Relaxed structures from a DFT study of these cases:
- an antiparallel bilayer of PtSe2 in AbC AcB stacking; under a vertical pressure of 1 GPa, sites lettered from the bottom, anions in capitals
- an antiparallel bilayer of PtSe2 midway between AbC AcB and AbC BaC stacking; under a vertical pressure of 1 GPa, sites lettered from the bottom, anions in capitals
- an antiparallel bilayer of PtSe2 in AbC CbA stacking; under a vertical pressure of 1 GPa, sites lettered from the bottom, anions in capitals
- an antiparallel bilayer of PtSe2 sliding from AbC AcB to AbC BaC stacking; under a vertical pressure of 1 GPa, sites lettered from the bottom, anions in capitals
- an antiparallel bilayer of PtSe2 with its upper layer shifted 1/6 of the cell's long diagonal from AbC CbA stacking; under a vertical pressure of 1 GPa, sites lettered from the bottom, anions in capitals
- an antiparallel bilayer of PtSe2 with its upper layer shifted 5/12 of the cell's long diagonal from AbC CbA stacking; under a vertical pressure of 1 GPa, sites lettered from the bottom, anions in capitals

They can include metastable forms, forms that only their symmetry keeps from distorting, and reference structures, such as a clean host or a free molecule. Many lattices were held, and may come from another functional.

A free-standing sheet (2 Pt and 4 Se atoms), relaxed in r2SCAN+rVV10 under a vertical pressure of 1 GPa:
6
Lattice="3.1932 -1.8436 0 3.1932 1.8436 0 0 0 23" pbc="T T F"
Se 0 0 7.029
Pt 2.129 0 8.351
Se 4.258 0 9.674
Se 4.258 0 13.326
Pt 2.129 0 14.649
Se 0 0 15.971

A free-standing sheet (2 Pt and 4 Se atoms), relaxed in r2SCAN+rVV10 with the layers' lateral shift held under a vertical pressure of 1 GPa:
6
Lattice="3.1932 -1.8436 0 3.1932 1.8436 0 0 0 23" pbc="T T F"
Se 0.003 0 7.197
Pt 2.133 0 8.52
Se 4.251 0 9.841
Se 5.328 0 13.158
Pt 3.19 0 14.48
Se 1.061 0 15.803

A free-standing sheet (2 Pt and 4 Se atoms), relaxed in r2SCAN+rVV10 under a vertical pressure of 1 GPa:
6
Lattice="3.1932 -1.8436 0 3.1932 1.8436 0 0 0 23" pbc="T T F"
Se 0 0 7.44
Pt 2.129 0 8.766
Se 4.258 0 10.082
Se 0 0 12.915
Pt 4.258 0 14.236
Se 2.129 0 15.56

A free-standing sheet (2 Pt and 4 Se atoms), relaxed in r2SCAN+rVV10 with the layers' lateral shift held under a vertical pressure of 1 GPa:
6
Lattice="3.1932 -1.8436 0 3.1932 1.8436 0 0 0 23" pbc="T T F"
Se 0 0 7.406
Pt 2.126 0 8.731
Se 4.261 0 10.048
Se 0.53 0 12.95
Pt 4.79 0 14.27
Se 2.663 0 15.595

A free-standing sheet (2 Pt and 4 Se atoms), relaxed in r2SCAN+rVV10 with the layers' lateral shift held under a vertical pressure of 1 GPa:
6
Lattice="3.1932 -1.8436 0 3.1932 1.8436 0 0 0 23" pbc="T T F"
Se 0.002 0 7.374
Pt 2.127 0 8.699
Se 4.258 0 10.018
Se 1.065 0 12.982
Pt 5.32 0 14.301
Se 3.195 0 15.626

A free-standing sheet (2 Pt and 4 Se atoms), relaxed in rev-vdW-DF2 under a vertical pressure of 1 GPa:
6
Lattice="3.2153 -1.8564 0 3.2153 1.8564 0 0 0 23" pbc="T T F"
Se 0 0 7.064
Pt 2.144 0 8.39
Se 4.287 0 9.717
Se 4.287 0 13.283
Pt 2.144 0 14.61
Se 0 0 15.936

A free-standing sheet (2 Pt and 4 Se atoms), relaxed in rev-vdW-DF2 with the layers' lateral shift held under a vertical pressure of 1 GPa:
6
Lattice="3.2153 -1.8564 0 3.2153 1.8564 0 0 0 23" pbc="T T F"
Se 0.003 0 7.244
Pt 2.148 0 8.572
Se 4.28 0 9.897
Se 5.366 0 13.102
Pt 3.212 0 14.428
Se 1.068 0 15.756

A free-standing sheet (2 Pt and 4 Se atoms), relaxed in rev-vdW-DF2 under a vertical pressure of 1 GPa:
6
Lattice="3.2153 -1.8564 0 3.2153 1.8564 0 0 0 23" pbc="T T F"
Se 0 0 7.505
Pt 2.144 0 8.836
Se 4.287 0 10.155
Se 0 0 12.839
Pt 4.287 0 14.168
Se 2.144 0 15.496

A free-standing sheet (2 Pt and 4 Se atoms), relaxed in rev-vdW-DF2 with the layers' lateral shift held under a vertical pressure of 1 GPa:
6
Lattice="3.2153 -1.8564 0 3.2153 1.8564 0 0 0 23" pbc="T T F"
Se 0.001 0 7.468
Pt 2.14 0 8.799
Se 4.29 0 10.12
Se 0.533 0 12.877
Pt 4.823 0 14.203
Se 2.683 0 15.533

A free-standing sheet (2 Pt and 4 Se atoms), relaxed in rev-vdW-DF2 with the layers' lateral shift held under a vertical pressure of 1 GPa:
6
Lattice="3.2153 -1.8564 0 3.2153 1.8564 0 0 0 23" pbc="T T F"
Se 0.003 0 7.437
Pt 2.141 0 8.767
Se 4.287 0 10.091
Se 1.071 0 12.909
Pt 5.357 0 14.233
Se 3.218 0 15.563

A free-standing sheet (2 Pt and 4 Se atoms), relaxed in optB86b-vdW under a vertical pressure of 1 GPa:
6
Lattice="3.2127 -1.8549 0 3.2127 1.8549 0 0 0 23" pbc="T T F"
Se 0 0 7.063
Pt 2.142 0 8.39
Se 4.284 0 9.718
Se 4.284 0 13.282
Pt 2.142 0 14.61
Se 0 0 15.937

A free-standing sheet (2 Pt and 4 Se atoms), relaxed in optB86b-vdW with the layers' lateral shift held under a vertical pressure of 1 GPa:
6
Lattice="3.2127 -1.8549 0 3.2127 1.8549 0 0 0 23" pbc="T T F"
Se 0.003 0 7.241
Pt 2.147 0 8.57
Se 4.276 0 9.895
Se 5.362 0 13.104
Pt 3.209 0 14.431
Se 1.067 0 15.759

A free-standing sheet (2 Pt and 4 Se atoms), relaxed in optB86b-vdW under a vertical pressure of 1 GPa:
6
Lattice="3.2127 -1.8549 0 3.2127 1.8549 0 0 0 23" pbc="T T F"
Se 0 0 7.502
Pt 2.142 0 8.833
Se 4.284 0 10.154
Se 0 0 12.841
Pt 4.284 0 14.17
Se 2.142 0 15.5

A free-standing sheet (2 Pt and 4 Se atoms), relaxed in optB86b-vdW with the layers' lateral shift held under a vertical pressure of 1 GPa:
6
Lattice="3.2127 -1.8549 0 3.2127 1.8549 0 0 0 23" pbc="T T F"
Se 0.001 0 7.465
Pt 2.138 0 8.796
Se 4.286 0 10.117
Se 0.532 0 12.879
Pt 4.819 0 14.206
Se 2.681 0 15.536

A free-standing sheet (2 Pt and 4 Se atoms), relaxed in optB86b-vdW with the layers' lateral shift held under a vertical pressure of 1 GPa:
6
Lattice="3.2127 -1.8549 0 3.2127 1.8549 0 0 0 23" pbc="T T F"
Se 0.003 0 7.434
Pt 2.14 0 8.764
Se 4.283 0 10.089
Se 1.071 0 12.911
Pt 5.352 0 14.236
Se 3.215 0 15.566

A free-standing sheet (2 Pt and 4 Se atoms), relaxed in LDA under a vertical pressure of 1 GPa:
6
Lattice="3.1857 -1.8393 0 3.1857 1.8393 0 0 0 23" pbc="T T F"
Se 0 0 7.158
Pt 2.124 0 8.45
Se 4.248 0 9.743
Se 4.248 0 13.257
Pt 2.124 0 14.55
Se 0 0 15.842

A free-standing sheet (2 Pt and 4 Se atoms), relaxed in LDA with the layers' lateral shift held under a vertical pressure of 1 GPa:
6
Lattice="3.1857 -1.8393 0 3.1857 1.8393 0 0 0 23" pbc="T T F"
Se 0.002 0 7.355
Pt 2.129 0 8.649
Se 4.241 0 9.94
Se 5.317 0 13.059
Pt 3.182 0 14.351
Se 1.059 0 15.645

A free-standing sheet (2 Pt and 4 Se atoms), relaxed in LDA under a vertical pressure of 1 GPa:
6
Lattice="3.1857 -1.8393 0 3.1857 1.8393 0 0 0 23" pbc="T T F"
Se 0 0 7.634
Pt 2.124 0 8.93
Se 4.248 0 10.219
Se 0 0 12.776
Pt 4.248 0 14.073
Se 2.124 0 15.368

A free-standing sheet (2 Pt and 4 Se atoms), relaxed in LDA with the layers' lateral shift held under a vertical pressure of 1 GPa:
6
Lattice="3.1857 -1.8393 0 3.1857 1.8393 0 0 0 23" pbc="T T F"
Se 0.001 0 7.599
Pt 2.12 0 8.895
Se 4.25 0 10.184
Se 0.527 0 12.813
Pt 4.778 0 14.108
Se 2.658 0 15.403

A free-standing sheet (2 Pt and 4 Se atoms), relaxed in LDA with the layers' lateral shift held under a vertical pressure of 1 GPa:
6
Lattice="3.1857 -1.8393 0 3.1857 1.8393 0 0 0 23" pbc="T T F"
Se 0.003 0 7.567
Pt 2.121 0 8.862
Se 4.247 0 10.154
Se 1.061 0 12.846
Pt 5.307 0 14.138
Se 3.189 0 15.433

A free-standing sheet (2 Pt and 4 Se atoms), relaxed in r2SCAN+rVV10 with the layers' lateral shift held under a vertical pressure of 1 GPa:
6
Lattice="3.1932 -1.8436 0 3.1932 1.8436 0 0 0 23" pbc="T T F"
Se 3.194 1.84 7.294
Pt 2.127 -0.004 8.618
Se 4.258 0.007 9.939
Se 1.065 0.454 13.061
Pt 5.321 0.465 14.382
Se 3.194 0.464 15.706
